Relaxed surfaces of TiBeSi (P63/mmc)

Miller indices refer to the conventional cell with roughly a = 3.6 Å, c = 13.4 Å. A slab's termination, or an adsorbate's site, needn't be the most stable one. Unless it was free, the lattice is the bulk crystal's, which may come from another functional.

A (10-14) slab (20 Be, 20 Si and 20 Ti atoms), relaxed in r2SCAN:
60
Lattice="3.6626 0 0 0 18.1759 0 0 0 24.581" pbc="T T F"
Si 0 7.337 7.259
Si 1.831 11.848 7.294
Be 1.831 3.015 7.439
Be 0 16.587 7.442
Ti 1.831 0.034 7.893
Si 0 1.974 7.861
Ti 0 4.625 7.863
Be 1.831 6.491 7.914
Ti 1.831 9.085 7.874
Ti 0 13.59 7.888
Si 1.831 15.569 7.87
Be 0 11.017 7.951
Be 0 0.583 9.587
Si 1.831 5.092 9.577
Si 0 9.665 9.63
Be 1.831 14.256 9.645
Ti 1.831 2.478 9.992
Ti 0 7.038 10.001
Ti 1.831 11.583 10.017
Ti 0 16.124 9.989
Be 0 4.406 10.436
Be 1.831 8.906 10.403
Si 0 13.46 10.419
Si 1.831 18.02 10.431
Si 0 2.866 11.885
Si 1.831 7.435 11.924
Be 1.831 16.485 11.892
Be 0 12.006 11.966
Ti 0 0.231 12.291
Ti 1.831 4.776 12.272
Ti 0 9.319 12.291
Ti 1.831 13.862 12.309
Be 0 6.632 12.615
Be 1.831 2.153 12.689
Si 1.831 11.204 12.657
Si 0 15.772 12.696
Si 1.831 0.618 14.15
Be 0 14.232 14.145
Si 0 5.178 14.162
Be 1.831 9.733 14.178
Ti 0 2.514 14.592
Ti 1.831 7.056 14.564
Ti 0 11.601 14.58
Ti 1.831 16.16 14.589
Be 1.831 4.382 14.936
Si 0 8.974 14.951
Si 1.831 13.546 15.004
Be 0 18.056 14.994
Be 0 7.621 16.63
Ti 1.831 0.429 16.688
Si 1.831 3.07 16.711
Ti 0 5.048 16.693
Ti 1.831 9.554 16.707
Be 1.831 12.147 16.667
Ti 0 14.013 16.718
Si 0 16.665 16.72
Be 0 2.051 17.139
Be 1.831 15.624 17.143
Si 1.831 6.79 17.287
Si 0 11.302 17.322

A (10-13) slab (16 Be, 16 Si and 16 Ti atoms), relaxed in r2SCAN with the first 18 atoms held:
48
Lattice="3.6626 0 0 1.8313 16.1225 0 0 0 24.5153" pbc="T T F"
Si 3.663 10.453 10.543
Ti 1.831 12.378 10.641
Si 3.663 14.304 10.739
Si 1.831 5.931 11.166
Ti 3.663 7.88 11.281
Be 1.831 9.794 11.371
Be 3.663 1.421 11.798
Ti 1.831 3.381 11.921
Be 3.663 5.341 12.044
Be 3.663 13.09 12.471
Ti 1.831 15.005 12.561
Si 1.831 0.831 12.676
Si 1.831 8.58 13.103
Ti 3.663 10.506 13.201
Si 1.831 12.432 13.3
Si 3.663 4.058 13.726
Ti 1.831 6.007 13.842
Be 3.663 7.922 13.932
Be 1.831 1.101 7.484
Ti 3.663 2.761 7.573
Si 1.831 4.685 7.625
Si 1.831 12.309 7.908
Si 3.663 0.029 7.957
Ti 3.663 14.135 8.205
Si 3.663 7.863 8.542
Be 3.663 11.566 8.685
Ti 1.831 9.623 8.857
Be 1.831 6.916 9.101
Be 1.831 3.232 9.232
Ti 3.663 5.151 9.441
Be 1.831 15.01 9.862
Ti 1.831 0.74 10.017
Si 3.663 2.677 10.15
Be 3.663 15.669 14.33
Ti 3.663 1.501 14.492
Be 1.831 3.454 14.665
Ti 3.663 13.203 14.978
Be 1.831 11.443 15.295
Si 1.831 15.083 15.286
Ti 1.831 8.802 15.626
Si 3.663 6.859 15.884
Si 3.663 10.615 15.985
Ti 3.663 4.231 16.266
Be 1.831 5.912 16.448
Si 1.831 2.28 16.542
Be 1.831 13.33 16.666
Ti 3.663 15.792 16.84
Be 3.663 1.297 17.122

A (11-28) slab (36 Be, 36 Si and 36 Ti atoms), relaxed in r2SCAN:
108
Lattice="6.3439 0 0 0 19.5965 0 0 0 24.4717" pbc="T T F"
Si 5.339 1.354 7.204
Si 5.311 6.256 7.245
Si 1.005 11.152 7.204
Si 1.033 16.055 7.245
Ti 6.269 3.766 7.51
Ti 6.228 8.666 7.504
Ti 0.075 13.564 7.51
Ti 0.115 18.464 7.504
Be 1.088 1.598 7.619
Be 1.083 6.499 7.563
Be 5.256 11.396 7.619
Be 5.261 16.297 7.563
Si 2.151 4.813 8.359
Si 4.178 9.739 8.443
Si 4.193 14.611 8.359
Si 2.166 19.537 8.443
Be 4.283 4.865 8.519
Be 2.037 9.759 8.465
Be 2.061 14.664 8.519
Be 4.307 19.557 8.465
Ti 3.293 2.361 8.653
Ti 3.268 7.254 8.656
Ti 3.051 12.159 8.653
Ti 3.076 17.052 8.656
Be 1.096 3.466 9.727
Si 1.064 8.34 9.736
Be 5.248 13.265 9.727
Si 5.28 18.138 9.736
Si 5.287 3.51 9.84
Si 1.057 13.308 9.84
Ti 6.312 1.034 9.854
Ti 6.339 5.919 9.852
Be 5.264 8.479 9.874
Ti 0.032 10.832 9.854
Ti 0.005 15.717 9.852
Be 1.08 18.277 9.874
Si 2.119 2.122 11.033
Be 4.238 2.115 11.037
Ti 3.163 4.6 10.972
Be 2.112 7.031 11.045
Si 4.235 7.019 11.034
Ti 3.125 9.502 10.972
Be 2.106 11.913 11.037
Si 4.225 11.92 11.033
Ti 3.181 14.398 10.972
Si 2.109 16.817 11.034
Be 4.232 16.829 11.045
Ti 3.219 19.301 10.972
Be 1.067 0.682 12.19
Ti 0 3.167 12.236
Si 1.063 5.601 12.209
Ti 0.027 8.066 12.236
Be 5.277 10.48 12.19
Ti 0 12.965 12.236
Si 5.28 15.399 12.209
Ti 6.317 17.865 12.236
Si 5.28 0.734 12.263
Be 5.277 5.652 12.282
Si 1.063 10.532 12.263
Be 1.067 15.451 12.282
Be 2.106 4.219 13.435
Si 4.225 4.213 13.438
Be 2.112 9.102 13.427
Si 4.235 9.114 13.438
Si 2.119 14.011 13.438
Be 4.238 14.017 13.435
Si 2.109 18.912 13.438
Be 4.232 18.9 13.427
Ti 3.181 1.735 13.5
Ti 3.125 6.63 13.499
Ti 3.163 11.533 13.5
Ti 3.219 16.428 13.499
Ti 0.005 0.416 14.62
Si 1.057 2.824 14.631
Ti 0.032 5.301 14.618
Be 5.264 7.654 14.598
Ti 6.339 10.214 14.62
Si 5.287 12.622 14.631
Ti 6.312 15.099 14.618
Be 1.08 17.452 14.598
Be 5.248 2.868 14.744
Si 1.064 7.793 14.736
Be 1.096 12.666 14.744
Si 5.28 17.591 14.736
Ti 3.051 3.973 15.818
Ti 3.268 8.879 15.815
Ti 3.293 13.771 15.818
Ti 3.076 18.677 15.815
Be 2.061 1.469 15.953
Be 2.037 6.374 16.007
Si 4.178 6.394 16.028
Be 4.283 11.267 15.953
Si 2.166 16.192 16.028
Be 4.307 16.172 16.007
Si 4.193 1.521 16.112
Si 2.151 11.32 16.112
Be 5.256 4.736 16.852
Be 1.083 9.634 16.908
Be 1.088 14.535 16.852
Be 5.261 19.432 16.908
Ti 0.075 2.569 16.962
Ti 6.228 7.467 16.968
Ti 6.269 12.367 16.962
Ti 0.115 17.265 16.968
Si 1.033 0.078 17.227
Si 5.311 9.876 17.227
Si 1.005 4.98 17.268
Si 5.339 14.779 17.268

A (10-12) slab (16 Be, 16 Si and 16 Ti atoms), relaxed in r2SCAN:
48
Lattice="3.6626 0 0 0 14.4786 0 0 0 26.5675" pbc="T T F"
Si 0 3.541 7.386
Ti 1.831 1.667 7.74
Be 0 14.454 7.833
Si 1.831 13.536 8.519
Ti 1.831 4.476 9.036
Be 0 6.996 8.961
Si 1.831 9.726 9.075
Ti 0 11.61 9.115
Be 0 2.534 9.274
Be 0 9.076 9.982
Si 1.831 2.126 10.262
Ti 0 0.173 10.393
Si 0 5.484 10.598
Ti 1.831 7.378 10.649
Be 1.831 12.778 10.589
Be 1.831 5.035 11.634
Si 0 12.255 11.578
Ti 1.831 10.365 11.7
Ti 0 3.081 11.909
Be 1.831 1.082 12.085
Si 0 8.497 12.142
Si 0 0.658 13.041
Be 1.831 7.978 13.117
Ti 0 6.063 13.241
Ti 1.831 13.166 13.327
Si 1.831 4.092 13.526
Be 0 11.251 13.451
Si 1.831 10.732 14.426
Be 0 3.668 14.483
Ti 1.831 1.669 14.659
Ti 0 8.864 14.867
Be 0 14.193 14.934
Si 1.831 6.973 14.989
Ti 0 11.851 15.919
Be 0 6.45 15.979
Si 1.831 13.744 15.97
Ti 1.831 4.577 16.174
Si 0 2.624 16.306
Be 1.831 10.153 16.586
Be 1.831 2.216 17.293
Ti 0 0.274 17.531
Ti 1.831 7.619 17.452
Si 0 9.503 17.492
Be 1.831 12.233 17.606
Si 0 5.693 18.049
Be 1.831 4.775 18.734
Ti 0 3.083 18.827
Si 1.831 1.209 19.181
